Relaxed structures: amorphous SiO2/HfO2 with an oxide layer of 75% Tb and 25% W

Each slab has the added oxide between SiO2 below and HfO2 above. Learned potentials melted, quenched and relaxed it. DFT then relaxed only its middle, for up to 12 steps.

A slab (Hf24O111Si24Tb6W2), relaxed in r2SCAN:
167
Lattice="10.5 0 0 0 10.5 0 0 0 30" pbc="T T F"
O 1.002 2.716 5.441
O 2.104 0.169 5.503
O 2.278 7.878 5.462
O 9.487 4.816 5.558
O 1.642 5.239 5.569
O 3.65 2.209 5.706
O 10.461 9.365 5.765
Si 0.465 4.179 5.983
Si 1.547 9.244 6.044
Si 2.14 1.703 6.055
O 4.192 6.049 6.148
O 9.032 7.354 6.148
O 7.857 9.764 6.111
O 6.905 5.936 6.206
Si 2.596 6.413 6.167
O 5.622 3.816 6.305
Si 8.516 5.862 6.419
O 6.033 1.217 6.477
Si 9.152 8.893 6.577
Si 4.952 2.414 6.653
Si 5.515 5.344 6.82
Si 6.982 0.121 7.18
O 0.287 3.91 7.573
O 1.738 9.137 7.648
O 2.01 1.713 7.691
O 2.138 6.531 7.722
O 8.753 5.523 7.983
O 6.092 9.52 8.009
O 8.085 0.843 8.163
O 4.447 2.524 8.204
O 9.304 9.105 8.212
O 5.449 5.414 8.456
Si 2.284 7.912 8.545
O 3.814 0.083 8.571
Si 3.244 1.565 8.734
Si 9.769 4.477 8.673
O 3.886 8.082 8.793
Si 4.805 9.402 8.98
O 8.955 3.137 9.283
Si 8.501 1.603 9.527
O 1.518 7.537 9.842
Si 9.285 9.523 9.787
O 9.712 0.598 9.986
Si 5.098 5.165 9.994
O 10.317 5.243 9.98
O 3.546 4.693 10.065
O 2.747 2.117 10.165
O 7.796 9.26 10.361
O 5.314 9.772 10.495
O 7.262 1.291 10.586
O 5.962 3.998 10.759
O 5.348 6.483 10.924
O 10.119 8.7 10.901
Si 2.914 3.512 10.987
Si 6.757 10.273 11.073
Si 1.085 8.117 11.259
O 1.522 4.114 11.512
Si 0.322 5.17 11.512
O 2.213 9.028 11.848
O 0.763 6.684 12.071
O 3.935 3.201 12.208
Si 5.507 3.631 12.299
Si 5.648 6.559 12.53
O 9.665 4.914 12.627
O 6.77 10.197 12.699
O 7.096 7.209 12.889
O 6.419 2.553 13.015
O 5.573 5.034 13.154
O 4.584 7.488 13.323
O 9.411 0.673 13.433
Tb 9.227 7.14 13.47
O 0.171 8.751 13.644
O 1.104 2.833 13.706
Tb 2.83 8.739 13.877
Hf 7.558 1.263 13.957
O 1.598 0.281 14.176
Si 10.479 10.245 14.179
Si 2.013 1.873 14.535
Tb 6.21 8.671 14.523
Tb 9.936 3.878 14.582
O 3.566 2.008 14.811
O 4.383 9.857 14.891
O 8.277 2.61 15.252
O 9.702 6.005 15.351
O 8.287 8.268 15.389
O 6.744 0.312 15.503
O 6.149 6.71 15.755
O 10.203 10.274 15.784
O 1.888 8.39 15.948
O 1.314 4.314 15.981
Hf 4.768 0.989 16.093
O 1.342 1.794 16.087
O 5.601 3.023 16.239
Hf 5.451 5.005 16.476
Tb 1.093 6.496 16.724
Hf 8.105 6.71 16.685
Hf 1.549 10.166 16.815
O 7.406 4.817 16.865
O 3.547 6.013 16.978
O 3.357 0.272 17.245
O 9.657 3.436 17.249
Hf 7.515 2.622 17.3
W 0.861 3.151 17.367
Tb 8.751 9.653 17.376
O 9.821 7.112 17.921
O 8.494 1.099 17.95
O 5.797 1.308 18.076
O 7.218 7.985 18.065
O 0.445 9.5 18.277
O 1.085 1.702 18.497
O 1.499 4.461 18.51
O 5.258 5.117 18.545
W 3.726 6.482 18.774
O 2.03 7.192 18.802
O 7.622 3.588 19.13
O 4.735 7.865 19.082
Hf 0.061 8.113 19.753
Hf 5.234 1.058 19.922
O 3.328 0.891 20.011
O 8.732 8.652 20.014
Hf 6.806 8.175 20.071
Hf 6.379 4.472 20.211
O 3.415 5.45 20.285
Hf 1.467 1.031 20.393
Hf 1.531 4.765 20.509
O 5.886 9.848 20.7
O 5.448 2.839 20.826
O 0.367 6.301 20.796
O 6.257 6.4 20.789
O 0.633 9.797 20.844
O 0.807 2.916 20.864
O 1.826 1.1 22.513
O 7.073 1.096 22.501
O 1.83 4.597 22.52
O 7.076 4.603 22.504
O 1.827 8.093 22.513
O 7.075 8.094 22.508
O 4.547 1.088 22.701
O 9.802 1.098 22.703
O 4.552 4.591 22.71
O 9.803 4.595 22.707
O 4.55 8.089 22.707
O 9.801 8.096 22.701
Hf 0.42 2.846 23.002
Hf 5.663 2.84 22.985
Hf 0.421 6.346 22.998
Hf 5.669 6.341 22.995
Hf 0.418 9.845 22.993
Hf 5.664 9.841 22.99
Hf 3.082 1.087 24.098
Hf 8.329 1.095 24.087
Hf 3.085 4.588 24.103
Hf 8.33 4.595 24.09
Hf 3.082 8.087 24.099
Hf 8.333 8.095 24.09
O 1.79 2.84 24.477
O 4.234 2.835 24.52
O 7.038 2.847 24.453
O 9.478 2.844 24.523
O 1.79 6.347 24.475
O 4.234 6.337 24.526
O 7.04 6.346 24.469
O 9.48 6.347 24.516
O 1.791 9.845 24.464
O 4.233 9.837 24.523
O 9.479 9.845 24.516
O 7.038 9.851 24.459

A slab (Hf24O111Si24Tb6W2), relaxed in r2SCAN:
167
Lattice="10.5 0 0 0 10.5 0 0 0 30" pbc="T T F"
O 3.56 4.599 5.397
O 1.228 3.155 5.6
O 5.62 2.829 5.724
O 6.222 5.467 5.652
O 1.014 5.761 5.75
O 0.452 0.403 5.995
Si 5.069 4.354 6.044
Si 2.032 4.522 6.049
O 6.392 0.08 6.109
O 8.871 6.285 6.065
O 6.923 8.059 6.173
O 0.21 8.219 6.255
Si 7.275 6.494 6.407
Si 0.953 1.858 6.561
Si 10.4 6.647 6.552
Si 6.131 1.59 6.676
Si 10.399 9.663 6.928
Si 7.186 9.444 6.987
O 8.786 9.761 7.098
O 2.431 1.623 7.171
O 7.603 1.926 7.235
O 10.278 2.245 7.616
O 4.848 4.446 7.651
O 2.263 4.556 7.661
O 5.017 1.381 7.829
O 8.531 4.134 7.991
O 7.056 6.276 7.998
Si 8.781 2.547 8.123
O 0.083 6.417 8.162
Si 3.51 1.493 8.363
O 0.661 9.747 8.373
O 6.623 9.384 8.523
Si 3.548 4.322 8.62
Si 7.683 5.137 8.929
O 3.064 0.186 9.172
O 3.448 2.837 9.268
Si 9.851 6.897 9.587
O 8.855 8.252 9.642
Si 1.587 10.06 9.63
O 9.039 2.171 9.724
O 3.633 5.383 9.805
O 6.626 4.38 9.95
Si 7.347 8.913 9.899
O 8.758 5.758 9.978
O 0.537 0.463 10.427
O 6.248 7.86 10.467
O 2.204 8.903 10.537
O 0.582 6.916 10.595
Si 10.149 1.76 10.916
O 7.371 10.222 10.855
O 4.878 0.8 11.151
O 0.95 2.661 11.382
Si 3.804 5.309 11.421
Si 6.358 3.821 11.473
Tb 3.153 1.941 11.616
Si 6.364 0.701 11.712
O 6.854 2.291 11.656
O 4.644 3.865 11.672
Si 5.524 7.816 11.925
O 2.326 5.42 12.043
O 4.868 6.336 11.997
Si 1.084 6.56 12.126
Si 2.663 9.076 12.106
O 4.278 8.806 12.225
O 9.407 1.412 12.324
O 2.309 0.078 12.585
O 7.126 4.512 12.695
O 1.833 7.861 12.791
O 10.274 6.125 12.872
O 6.747 8.002 12.942
O 6.545 0.397 13.299
Tb 8.197 6.25 13.431
Tb 0.683 1.645 13.659
O 2.912 2.374 13.882
Tb 7.699 2.209 14.121
O 9.77 3.163 14.414
O 5.55 2.673 14.93
Tb 6.735 9.232 14.898
O 7.053 6.99 15.23
O 0.389 0.425 15.328
O 9.334 5.633 15.32
O 9.405 8.666 15.3
W 3.906 2.248 15.41
O 8.212 0.44 15.585
Si 9.48 4.06 15.728
Si 9.634 10.165 15.91
O 3.876 0.608 16.037
O 4.897 8.716 16.12
O 7.984 3.534 16.153
O 4.395 5.605 16.464
O 3.062 3.252 16.616
Hf 8.8 7.161 16.58
O 0.098 3.93 16.875
Hf 5.737 6.934 16.884
O 7.429 8.602 17.082
O 1.816 9.055 17.231
O 7.479 5.901 17.478
O 9.879 10.012 17.624
Hf 3.966 9.613 17.711
O 5.465 2.997 17.958
Hf 7.231 3.966 18.085
Hf 3.954 4.499 18.075
O 9.914 6.587 18.17
O 2.259 0.671 18.441
O 8.316 1.931 18.39
O 5.414 0.323 18.487
O 2.217 5.572 18.643
O 5.026 8.05 18.555
Tb 7.592 10.226 18.572
Hf 0.332 4.691 18.667
W 1.009 9.721 18.698
O 5.557 5.493 18.793
O 8.917 4.421 19.269
O 2.693 8.846 19.465
O 3.613 3.148 19.697
O 0.497 3.043 19.831
O 7.59 8.29 19.816
O 0.262 8.375 19.773
Hf 5.398 1.893 19.882
Hf 2.141 1.834 20.132
O 6.891 3.296 20.139
Hf 9.032 6.94 20.061
Hf 2.109 7.042 20.116
Hf 5.784 7.011 20.125
Hf 8.752 2.504 20.187
O 0.571 0.398 20.329
O 7.366 0.789 20.572
O 0.385 5.902 20.582
O 3.886 6.288 20.639
O 3.848 0.758 20.666
O 7.396 5.931 20.672
O 2.105 1.867 22.23
O 5.607 1.87 22.227
O 9.099 1.873 22.232
O 2.121 7.116 22.223
O 5.614 7.119 22.223
O 9.107 7.121 22.23
O 2.113 4.589 22.423
O 5.613 4.591 22.426
O 9.113 4.594 22.433
O 2.11 9.841 22.419
O 5.613 9.844 22.418
O 9.111 9.843 22.422
Hf 0.36 0.456 22.713
Hf 3.861 0.458 22.708
Hf 7.361 0.462 22.71
Hf 0.365 5.704 22.713
Hf 3.865 5.707 22.71
Hf 7.361 5.71 22.715
Hf 2.111 3.12 23.816
Hf 5.61 3.121 23.816
Hf 9.108 3.121 23.82
Hf 2.115 8.369 23.808
Hf 5.614 8.372 23.808
Hf 9.112 8.373 23.813
O 0.355 1.825 24.186
O 3.86 1.827 24.183
O 7.354 1.828 24.188
O 0.365 4.266 24.245
O 3.859 4.27 24.241
O 7.36 4.271 24.245
O 0.37 7.075 24.18
O 3.869 7.077 24.181
O 7.358 7.079 24.188
O 0.363 9.516 24.239
O 3.862 9.52 24.233
O 7.364 9.522 24.236

A slab (Hf24O111Si24Tb6W2), relaxed in r2SCAN:
167
Lattice="10.5 0 0 0 10.5 0 0 0 30" pbc="T T F"
O 8.038 7.598 5.485
O 9.515 9.741 5.508
O 1.297 8.131 5.57
O 1.598 0.231 5.735
O 1.614 5.299 5.688
O 8.597 4.931 5.87
O 2.584 2.646 5.984
O 6.602 9.758 5.964
Si 8.099 9.102 6.115
Si 0.568 9.525 6.068
O 4.185 0.449 6.445
Si 8.619 6.443 6.449
Si 1.216 6.733 6.411
O 0.085 3.268 6.482
Si 1.607 3.85 6.492
Si 2.69 1.112 6.567
Si 9.147 3.828 6.946
O 10.165 6.702 6.85
O 7.977 2.748 7.112
Si 5.559 10.349 7.104
O 2.138 6.81 7.746
O 8.351 9.051 7.726
O 0.426 9.484 7.694
O 7.773 6.522 7.821
O 6.371 1.012 7.851
O 2.039 4.202 8.011
O 2.243 1.185 8.137
O 9.152 0.88 8.312
Si 7.746 1.691 8.307
O 5.19 9.317 8.335
O 9.245 4.48 8.454
Si 9.56 9.828 8.482
Si 2.451 5.575 8.759
O 4.371 2.954 8.971
Si 8.066 5.465 9.002
O 4.051 5.562 9.004
O 6.657 4.666 9.081
Si 3.156 1.877 9.334
Si 5.088 4.344 9.531
O 7.505 2.107 9.849
O 3.876 0.539 9.854
Si 4.906 9.814 9.865
O 1.473 5.769 9.991
O 9.761 9.503 10.056
O 8.519 6.2 10.343
O 2.165 2.585 10.411
O 6.223 10.405 10.622
O 4.328 8.56 10.729
Si 7.145 1.143 11.098
O 5.072 4.113 11.173
Si 1.466 5.99 11.549
Si 9.443 9.653 11.668
O 8.393 0.442 11.827
O 10.296 2.873 11.8
Si 1.364 2.987 11.768
Si 8.876 6.616 11.87
O 2.41 7.216 12.015
O 8.722 8.233 12.042
O 10.491 6.267 12.108
Si 3.386 8.546 12.056
O 2.652 10.003 12.063
O 4.142 1.782 12.164
O 6.632 2.187 12.238
Si 5.204 2.975 12.338
O 1.886 4.544 12.26
O 0.001 10.143 12.74
Si 3.042 0.839 12.913
O 8.03 5.807 12.918
O 1.799 1.919 12.98
O 4.176 8.442 13.455
Tb 9.844 1.641 13.597
O 5.134 3.556 13.836
O 3.623 0.33 14.314
Tb 1.039 5.477 14.482
O 10.204 7.44 14.505
O 10.018 4.003 14.566
Tb 7.854 4.748 14.77
O 8.319 9.958 14.853
W 8.883 8.302 15.338
W 3.818 9.061 15.268
Si 4.659 3.913 15.396
O 3.204 4.636 15.431
O 8.151 2.497 15.465
O 0.426 1.702 15.551
O 7.617 7.089 15.683
O 3.222 7.371 15.651
O 5.839 4.938 15.811
O 5.385 9.439 15.968
Tb 6.564 1.06 16.073
O 2.586 9.779 16.34
O 4.799 2.578 16.359
O 0.846 5.346 16.549
Hf 9.907 3.123 16.623
Tb 0.592 10.498 16.847
O 8.751 4.914 16.927
O 9.671 8.682 16.87
Hf 2.865 5.88 17.198
Tb 6.654 5.968 17.64
O 9.573 1.44 17.81
O 4.52 6.719 17.997
O 6.517 1.29 18.115
O 1.471 6.989 18.199
O 3.136 4.174 18.298
Hf 10.12 5.816 18.355
O 0.309 3.935 18.561
O 6.08 4.037 18.606
O 1.335 0.626 18.738
Hf 4.604 2.634 18.665
O 6.791 7.864 18.697
O 4.427 0.638 19.243
O 8.279 5.578 19.435
O 9.799 7.646 19.402
Hf 9.884 0.983 19.774
Hf 4.618 7.416 19.877
O 8.359 10.008 19.937
Hf 6.547 0.587 19.988
Hf 1.841 4.084 20.016
O 3.102 8.89 19.979
O 8.293 2.239 20.116
Hf 1.395 7.682 20.103
Hf 2.629 0.421 20.197
O 3.107 2.499 20.16
Hf 7.294 3.978 20.186
O 3.028 6.215 20.228
Hf 7.974 7.981 20.164
O 0.534 5.745 20.527
O 5.773 2.458 20.579
O 5.887 6.001 20.639
O 5.854 9.241 20.647
O 0.628 9.625 20.642
O 0.558 2.38 20.662
O 1.842 0.661 22.232
O 7.093 0.66 22.236
O 1.84 4.161 22.234
O 7.092 4.16 22.238
O 1.843 7.661 22.231
O 7.094 7.659 22.237
O 4.564 0.661 22.429
O 9.814 0.66 22.425
O 4.562 4.159 22.428
O 9.812 4.161 22.429
O 4.566 7.66 22.428
O 9.814 7.661 22.428
Hf 0.428 2.412 22.716
Hf 5.68 2.411 22.721
Hf 0.428 5.912 22.715
Hf 5.679 5.909 22.719
Hf 0.43 9.411 22.713
Hf 5.681 9.41 22.718
Hf 3.092 0.659 23.818
Hf 8.345 0.659 23.82
Hf 3.091 4.158 23.819
Hf 8.342 4.16 23.822
Hf 3.093 7.659 23.816
Hf 8.343 7.66 23.821
O 1.797 2.412 24.191
O 4.239 2.409 24.245
O 7.049 2.412 24.196
O 9.491 2.409 24.242
O 1.796 5.915 24.189
O 4.237 5.908 24.241
O 7.047 5.912 24.195
O 9.49 5.911 24.243
O 1.798 9.414 24.188
O 4.239 9.409 24.241
O 7.048 9.413 24.194
O 9.491 9.411 24.241

A slab (Hf24O111Si24Tb6W2), relaxed in r2SCAN:
167
Lattice="10.5 0 0 0 10.5 0 0 0 30" pbc="T T F"
O 6.117 7.909 5.449
O 3.55 8.438 5.387
O 8.722 7.001 5.62
O 0.806 8.001 5.581
O 2.307 5.9 5.828
O 5.354 0.035 6.046
Si 2.321 7.546 6.009
O 6.654 5.325 6.089
Si 4.986 8.916 6.074
Si 7.18 6.887 6.179
O 6.625 2.439 6.451
Si 10.06 7.42 6.486
O 7.717 10.283 6.915
Si 6.469 0.862 6.971
O 0.992 3.598 7.022
Si 6.401 3.985 7.032
Si 1.484 5.181 7.077
O 0.138 6.085 7.246
O 9.618 8.591 7.537
O 4.889 4.062 7.601
O 2.421 7.739 7.624
O 7.299 7.582 7.665
O 4.834 8.659 7.68
Si 8.091 9.01 7.902
O 7.447 4.266 8.231
O 2.571 5.163 8.303
Si 1.266 2.675 8.357
O 0.709 1.144 8.469
O 2.889 2.609 8.548
Si 3.432 8.661 8.474
O 2.777 10.134 8.467
O 6.251 1.048 8.596
Si 3.678 4.028 8.668
O 8.05 9.768 9.348
Si 1.557 0.114 9.415
O 8.345 2.173 9.423
Si 7.484 0.791 9.615
Si 7.76 3.698 9.693
O 0.569 9.368 9.746
O 0.644 3.218 9.812
O 3.812 8.134 9.948
O 4.289 4.259 10.104
O 8.924 4.657 10.246
O 9.932 6.961 10.482
O 6.561 3.821 10.74
O 2.148 0.701 10.82
Si 0.337 8.241 10.866
O 7.168 0.8 11.185
Si 5.281 4.869 11.284
Si 9.525 5.647 11.342
Si 0.228 3.146 11.376
Si 3.373 7.526 11.385
O 1.742 7.665 11.356
O 3.897 6.011 11.623
O 6.298 6.204 11.657
O 9.34 2.379 11.88
O 0.235 4.697 11.94
O 10.167 8.922 12.166
Si 2.406 1.248 12.357
Si 8.023 1.489 12.372
O 1.472 2.653 12.359
O 3.978 1.668 12.643
O 5.037 4.083 12.735
O 8.663 5.997 12.651
O 3.736 8.262 12.768
Si 7.21 6.7 12.918
O 7.649 8.302 12.992
O 8.686 0.283 13.23
O 6.835 2.162 13.284
Si 8.999 9.177 13.266
O 1.737 0.245 13.424
Si 5.167 2.583 13.368
O 1.747 6.291 13.627
Tb 4.117 6.198 13.954
Tb 1.806 8.456 14.012
Hf 1.302 4.461 14.173
O 6.432 6.315 14.287
O 9.72 4.032 14.457
O 9.753 8.944 14.668
O 3.178 4.462 14.782
O 5.059 2.541 14.957
Tb 0.386 0.73 15.35
O 1.509 2.557 15.348
O 3.39 7.628 15.463
O 7.595 4.294 15.897
O 8.723 0.691 16.028
Tb 7.146 2.155 16.019
O 0.733 5.378 15.956
O 1.641 9.519 16.04
W 9.482 4.862 16.053
O 8.726 6.571 16.241
Tb 3.383 3.1 16.432
Hf 6.638 6.091 16.489
O 6.403 7.986 16.605
Tb 8.286 9.023 16.555
O 5.476 0.776 16.717
O 5.068 4.834 17.053
Hf 2.913 8.459 17.167
O 9.659 3.588 17.314
O 4.181 9.731 18.18
O 2.286 6.77 18.281
O 6.955 2.305 18.434
O 1.999 2.894 18.366
O 9.349 8.886 18.437
W 5.519 0.568 18.482
O 4.499 2.384 18.486
O 7.182 5.616 18.472
O 6.942 9.939 18.513
O 1.71 9.256 18.713
Hf 5.777 4.091 18.826
O 10.113 5.828 18.791
Hf 0.265 3.747 19.088
Hf 0.39 7.689 19.099
O 9.905 1.969 19.405
O 4.196 4.488 19.949
Hf 3.027 2.5 20.062
Hf 8.406 5.918 20.146
Hf 3.136 6.235 20.132
O 4.198 7.808 20.12
O 4.551 0.626 20.151
Hf 8.209 2.411 20.195
Hf 8.127 9.185 20.155
Hf 3.093 9.566 20.164
O 9.348 4.165 20.504
O 1.991 0.799 20.618
O 1.7 4.13 20.591
O 6.882 4.118 20.581
O 7.021 7.652 20.57
O 9.527 7.652 20.581
O 7.357 0.619 20.669
O 1.671 7.641 20.698
O 2.939 2.443 22.282
O 8.188 2.44 22.281
O 2.94 5.932 22.281
O 8.188 5.937 22.28
O 2.942 9.433 22.276
O 8.194 9.435 22.28
O 0.409 2.436 22.471
O 5.659 2.437 22.475
O 0.41 5.935 22.472
O 5.66 5.935 22.477
O 0.414 9.436 22.479
O 5.665 9.434 22.469
Hf 1.526 0.687 22.761
Hf 6.777 0.687 22.757
Hf 1.529 4.186 22.763
Hf 6.778 4.186 22.763
Hf 1.529 7.684 22.759
Hf 6.78 7.685 22.762
Hf 4.191 2.436 23.868
Hf 9.44 2.436 23.866
Hf 4.191 5.934 23.869
Hf 9.442 5.935 23.866
Hf 4.194 9.433 23.861
Hf 9.441 9.434 23.868
O 2.894 0.688 24.232
O 8.142 0.689 24.233
O 2.895 4.193 24.241
O 8.146 4.193 24.239
O 2.898 7.686 24.231
O 8.148 7.687 24.238
O 0.085 0.687 24.29
O 5.336 0.683 24.282
O 0.089 4.183 24.289
O 5.339 4.182 24.293
O 0.091 7.683 24.289
O 5.341 7.687 24.289

A slab (Hf24O111Si24Tb6W2), relaxed in r2SCAN:
167
Lattice="10.5 0 0 0 10.5 0 0 0 30" pbc="T T F"
O 10.174 3.996 5.482
O 0.719 6.55 5.549
O 10.313 9.225 5.642
O 7.575 3.194 5.783
O 9.475 1.37 5.873
O 2.319 4.42 5.86
O 6.128 1.006 5.959
O 4.923 3.544 6.134
Si 0.816 5 6.114
Si 9.132 2.937 6.19
Si 0.765 8.012 6.253
O 2.261 8.677 6.313
O 4.152 6.164 6.402
Si 10.264 0.127 6.526
Si 6.217 2.586 6.461
O 5.412 8.695 6.536
Si 3.755 4.588 6.633
O 3.888 0.28 6.713
O 1.303 0.606 6.742
Si 5.433 10.312 6.854
Si 2.505 10.096 7.115
Si 4.936 7.294 7.279
O 0.504 5.069 7.712
O 6.242 6.45 7.726
O 9.269 3.171 7.794
O 0.287 7.834 7.797
O 9.679 10.195 7.989
O 6.409 2.52 8.086
O 8.171 8.088 8.147
O 3.454 4.271 8.197
O 6.099 10.469 8.337
Si 9.619 8.668 8.547
Si 9.75 4.507 8.579
O 4.032 7.667 8.583
O 8.523 5.543 8.705
Si 7.463 6.754 8.719
O 2.544 9.824 8.707
Si 6.594 1.3 9.147
Si 3.162 8.615 9.586
O 7.992 1.023 9.835
Si 3.346 4.175 9.803
O 2.052 3.253 10.119
O 10.121 4.179 10.104
O 6.985 7.177 10.223
O 9.781 8.605 10.167
O 1.869 7.92 10.3
O 5.529 1.179 10.357
O 4.662 3.489 10.406
O 3.203 5.508 10.76
O 4.104 9.19 10.751
Si 0.765 3.562 11.057
Si 0.672 8.636 11.127
Tb 7.855 9.896 11.238
O 0.998 10.213 11.285
Si 4.934 2.231 11.38
O 0.287 2.214 11.759
Si 6.732 6.824 11.806
O 6.654 5.23 11.954
O 1.168 4.726 12.146
O 5.295 7.421 12.24
Si 4.829 8.994 12.176
Si 0.214 0.704 12.316
Si 2.7 5.295 12.317
O 3.845 1.69 12.392
O 6.074 9.919 12.431
O 6.126 2.731 12.459
O 0.33 7.952 12.517
O 9.213 0.209 12.564
O 7.923 7.495 12.653
Si 6.874 4.058 13.014
O 8.467 3.775 13.116
O 2.663 6.728 13.156
O 3.587 4.385 13.26
O 3.714 9.145 13.395
O 0.931 0.579 13.768
Tb 9.566 7.182 14.044
Tb 4.458 2.681 14.188
O 0.194 3.309 14.436
O 6.27 4.294 14.524
W 2.845 7.956 14.509
Si 9.169 3.72 14.571
O 8.953 5.222 15.214
O 1.154 7.457 15.199
Hf 0.946 1.718 15.305
O 2.844 1.956 15.489
O 8.432 2.591 15.53
O 3.977 7.205 15.618
O 2.477 9.511 15.637
O 5.577 1.182 15.899
O 9.349 8.21 16.056
Tb 7.084 5.217 16.451
O 6.617 7.379 16.669
Hf 0.765 8.834 16.718
O 0.383 0.372 16.803
Hf 7.292 1.607 16.789
Tb 3.771 0.518 16.852
O 0.939 3.253 16.912
O 6.369 3.271 17.524
Hf 8.104 8.244 17.649
O 7.974 10.289 17.581
O 3.355 4.993 17.757
Tb 4.554 7.504 17.867
W 1.642 4.427 17.978
O 0.625 5.887 17.984
O 2.315 8.535 18.044
O 4.937 9.668 18.166
O 8.767 2.154 18.302
O 3.481 2.312 18.316
O 8.438 6.14 18.397
O 10.068 8.903 18.47
O 5.671 5.732 18.564
Hf 9.813 0.419 18.693
Hf 4.917 3.875 18.867
O 6.627 8.062 19.454
O 1.238 0.496 19.567
O 1.24 3.801 19.612
O 6.341 1.097 19.705
Hf 10.222 6.025 19.931
Hf 7.766 2.441 20.048
Hf 7.2 6.034 20.015
Hf 2.082 8.967 20.007
Hf 5.551 9.744 20.008
Hf 2.549 2.043 20.067
O 6.476 4.047 20.184
O 3.938 8.156 20.26
O 1.084 7.376 20.386
O 3.756 0.458 20.513
O 9.033 0.797 20.5
O 3.763 3.74 20.487
O 9.031 4.358 20.474
O 8.878 7.268 20.56
O 2.427 2.361 22.139
O 7.678 2.363 22.144
O 2.419 5.847 22.142
O 7.669 5.847 22.144
O 2.426 9.351 22.141
O 7.678 9.351 22.142
O 4.952 2.356 22.336
O 10.202 2.353 22.334
O 10.195 5.849 22.338
O 4.945 5.855 22.343
O 10.202 9.348 22.33
O 4.948 9.352 22.337
Hf 3.837 0.606 22.625
Hf 9.088 0.6 22.624
Hf 3.831 4.104 22.629
Hf 9.078 4.1 22.629
Hf 3.832 7.603 22.629
Hf 9.083 7.598 22.626
Hf 1.169 2.352 23.721
Hf 6.42 2.355 23.726
Hf 1.164 5.848 23.726
Hf 6.415 5.853 23.729
Hf 1.168 9.348 23.721
Hf 6.418 9.352 23.723
O 0.021 0.598 24.149
O 2.46 0.604 24.09
O 7.711 0.605 24.09
O 2.455 4.101 24.1
O 7.705 4.104 24.105
O 2.456 7.6 24.096
O 7.708 7.601 24.095
O 5.271 0.604 24.152
O 0.014 4.099 24.155
O 5.264 4.104 24.158
O 0.017 7.601 24.154
O 5.267 7.607 24.159
